Relaxed crystal structures

Zn3TeS2 (Cc), relaxed in r2SCANh:
{"group": "Cc", "cell": {"a": 6.892, "b": 11.947, "c": 6.883, "beta": 109.35}, "sites": [["Zn", "4a", 0, 0.0813, 0], ["Zn", "4a", 0.0364, 0.2355, 0.5024], ["Zn", "4a", 0.0448, 0.3992, 0.0326], ["Te", "4a", 0.4021, 0.0859, 0.1348], ["S", "4a", 0.4005, 0.2568, 0.6369], ["S", "4a", 0.4021, 0.4171, 0.1359]]}

Zn5Si3P6Te2 (I-43m), relaxed in r2SCANh:
{"group": "I-43m", "cell": {"a": 11.005}, "sites": [["Zn", "12e", 0.282, 0, 0], ["Zn", "8c", 0.2579, 0.2579, 0.2579], ["Si", "12d", 0.25, 0.5, 0], ["P", "24g", 0.3702, 0.3702, 0.1096], ["Te", "8c", 0.1251, 0.1251, 0.1251]]}

Zn3Si2P4Te (C2), relaxed in r2SCANh:
{"group": "I2", "cell": {"a": 8.695, "b": 16.405, "c": 8.589, "beta": 89.31}, "sites": [["Si", "2a", 0, 0, 0], ["Zn", "2a", 0, 0.3187, 0], ["Si", "2a", 0, 0.6701, 0], ["Si", "4c", 0.8882, 0.1658, 0.3059], ["Zn", "4c", 0.8722, 0.5015, 0.2791], ["Si", "4c", 0.9078, 0.8294, 0.296], ["Zn", "4c", 0.1748, 0.0043, 0.3978], ["Zn", "4c", 0.2129, 0.3253, 0.4309], ["Zn", "4c", 0.2171, 0.6727, 0.3955], ["P", "4c", 0.0775, 0.0859, 0.1953], ["Te", "4c", 0.1066, 0.4138, 0.2082], ["P", "4c", 0.094, 0.7481, 0.1943], ["P", "2b", 0, 0.2405, 0.5], ["Te", "2b", 0, 0.5808, 0.5], ["P", "2b", 0, 0.9034, 0.5], ["P", "4c", 0.2979, 0.0897, 0.5811], ["P", "4c", 0.317, 0.4175, 0.6135], ["P", "4c", 0.294, 0.75, 0.6203]]}

Zn10Si9P16Te4 (I-4), relaxed in r2SCANh:
{"group": "I-4", "cell": {"a": 12.223, "c": 10.662}, "sites": [["Zn", "2b", 0, 0, 0.5], ["Zn", "2c", 0, 0.5, 0.25], ["Zn", "8g", 0.3122, 0.0969, 0.9962], ["Zn", "8g", 0.2043, 0.8898, 0.2621], ["Si", "2d", 0, 0.5, 0.75], ["Si", "8g", 0.1998, 0.3965, -0.0011], ["Si", "8g", 0.1015, 0.2086, 0.2611], ["Te", "8g", 0.1352, 0.0505, 0.1211], ["P", "8g", 0.5379, 0.8555, 0.1237], ["P", "8g", 0.9399, 0.6511, 0.1286], ["P", "8g", 0.3399, 0.4542, 0.1197], ["P", "8g", 0.7493, 0.2532, 0.1197]]}

Zn10Ge4Si5P16Te4 (I-4), relaxed in r2SCANh:
{"group": "I-4", "cell": {"a": 12.287, "c": 10.777}, "sites": [["Zn", "2b", 0, 0, 0.5], ["Zn", "2c", 0, 0.5, 0.25], ["Zn", "8g", 0.3116, 0.0967, 0.9958], ["Zn", "8g", 0.2037, 0.8901, 0.2609], ["Si", "2d", 0, 0.5, 0.75], ["Ge", "8g", 0.2001, 0.3968, 0.998], ["Si", "8g", 0.1007, 0.2084, 0.2601], ["Te", "8g", 0.1357, 0.0512, 0.1209], ["P", "8g", 0.5426, 0.8566, 0.1266], ["P", "8g", 0.9433, 0.6518, 0.1308], ["P", "8g", 0.3435, 0.4552, 0.1226], ["P", "8g", 0.7526, 0.2549, 0.1232]]}

Zn10Si9As4P12Te4 (I-4), relaxed in r2SCANh:
{"group": "I-4", "cell": {"a": 12.33, "c": 10.752}, "sites": [["Zn", "2b", 0, 0, 0.5], ["Zn", "2c", 0, 0.5, 0.25], ["Zn", "8g", 0.3122, 0.0981, 0.9942], ["Zn", "8g", 0.2092, 0.8933, 0.258], ["Si", "2d", 0, 0.5, 0.75], ["Si", "8g", 0.1967, 0.3964, 0.9956], ["Si", "8g", 0.106, 0.2106, 0.2565], ["Te", "8g", 0.1368, 0.0521, 0.1191], ["P", "8g", 0.5385, 0.8572, 0.1239], ["P", "8g", 0.9402, 0.6502, 0.1271], ["As", "8g", 0.34, 0.4534, 0.1228], ["P", "8g", 0.749, 0.2514, 0.1207]]}

Zn10Si9As16Te4 (I-4), relaxed in r2SCANh:
{"group": "I-4", "cell": {"a": 12.634, "c": 11.059}, "sites": [["Zn", "2b", 0, 0, 0.5], ["Zn", "2c", 0, 0.5, 0.25], ["Zn", "8g", 0.3068, 0.0966, 1.0008], ["Zn", "8g", 0.2022, 0.8959, 0.2565], ["Si", "2d", 0, 0.5, 0.75], ["Si", "8g", 0.2, 0.3978, 1], ["Si", "8g", 0.1035, 0.2068, 0.2588], ["Te", "8g", 0.1341, 0.053, 0.1215], ["As", "8g", 0.541, 0.8539, 0.1242], ["As", "8g", 0.9427, 0.6514, 0.1274], ["As", "8g", 0.3427, 0.454, 0.1224], ["As", "8g", 0.7503, 0.2505, 0.1194]]}

Zn10GeSi8As16Te4 (I-4), relaxed in r2SCANh:
{"group": "I-4", "cell": {"a": 12.646, "c": 11.094}, "sites": [["Zn", "2b", 0, 0, 0.5], ["Zn", "2c", 0, 0.5, 0.25], ["Zn", "8g", 0.306, 0.0967, -0.0016], ["Zn", "8g", 0.2017, 0.8967, 0.2566], ["Ge", "2d", 0, 0.5, 0.75], ["Si", "8g", 0.2008, 0.3978, 0.0013], ["Si", "8g", 0.1042, 0.2066, 0.2587], ["Te", "8g", 0.1345, 0.0532, 0.1211], ["As", "8g", 0.5426, 0.8508, 0.12], ["As", "8g", 0.9421, 0.6514, 0.128], ["As", "8g", 0.3433, 0.4545, 0.1233], ["As", "8g", 0.7495, 0.2497, 0.12]]}

Zn10Si9As12P4Te4 (I-4), relaxed in r2SCANh:
{"group": "I-4", "cell": {"a": 12.533, "c": 10.952}, "sites": [["Zn", "2b", 0, 0, 0.5], ["Zn", "2c", 0, 0.5, 0.25], ["Zn", "8g", 0.3111, 0.1001, 0.0066], ["Zn", "8g", 0.2077, 0.8962, 0.2619], ["Si", "2d", 0, 0.5, 0.75], ["Si", "8g", 0.1975, 0.4009, 0.995], ["Si", "8g", 0.102, 0.2069, 0.2568], ["Te", "8g", 0.1356, 0.0507, 0.1221], ["P", "8g", 0.5381, 0.8573, 0.127], ["As", "8g", 0.9448, 0.6507, 0.124], ["As", "8g", 0.3411, 0.453, 0.1206], ["As", "8g", 0.7499, 0.2509, 0.1205]]}

Zn10Si9As14P2Te4 (C2), relaxed in r2SCANh:
{"group": "I2", "cell": {"a": 12.572, "b": 11.01, "c": 12.592, "beta": 90.13}, "sites": [["Zn", "2a", 0, 0.5, 0], ["Zn", "2b", 0, 0.7534, 0.5], ["Si", "2b", 0, 0.2531, 0.5], ["Zn", "4c", 0.0961, 1.0017, 0.3072], ["Zn", "4c", 0.6949, 0.0057, 0.1021], ["Zn", "4c", 0.8911, 0.2528, 0.2043], ["Zn", "4c", 0.7983, 0.7455, 0.8957], ["Si", "4c", 0.3982, 1.001, 0.1996], ["Si", "4c", 0.7982, 0.0043, 0.3949], ["Si", "4c", 0.2065, 0.2606, 0.1027], ["Si", "4c", 0.8929, 0.74, 0.207], ["Te", "4c", 0.0521, 0.1224, 0.1341], ["Te", "4c", 0.865, 0.8803, 0.0542], ["As", "4c", 0.8536, 0.126, 0.5403], ["As", "4c", 0.4573, 0.8774, 0.8531], ["As", "4c", 0.6515, 0.129, 0.9439], ["As", "4c", 0.0596, 0.8742, 0.6525], ["As", "4c", 0.4552, 0.1238, 0.3423], ["As", "4c", 0.657, 0.8785, 0.4517], ["P", "4c", 0.2521, 0.1211, 0.7471], ["As", "4c", 0.2497, 0.8823, 0.251]]}

Zn10Si9As12P4Te4 (I-4), relaxed in r2SCANh:
{"group": "I-4", "cell": {"a": 5.601, "c": 55.121}, "sites": [["Zn", "2b", 0, 0, 0.5], ["Si", "4f", 0, 0.5, 0.0565], ["Zn", "4f", 0, 0.5, 0.9444], ["Zn", "4e", 0, 0, 0.1061], ["Si", "4e", 0, 0, 0.6053], ["Zn", "4f", 0, 0.5, 0.1552], ["Si", "4f", 0, 0.5, 0.8451], ["Si", "4e", 0, 0, 0.2042], ["Zn", "4e", 0, 0, 0.7049], ["Si", "2c", 0, 0.5, 0.25], ["Zn", "2d", 0, 0.5, 0.75], ["Te", "8g", 0.2141, 0.2371, 0.0268], ["As", "8g", 0.7513, 0.2589, 0.0809], ["As", "8g", 0.7357, 0.7483, 0.1303], ["As", "8g", 0.7491, 0.236, 0.1797], ["P", "8g", 0.2277, 0.2494, 0.2272]]}
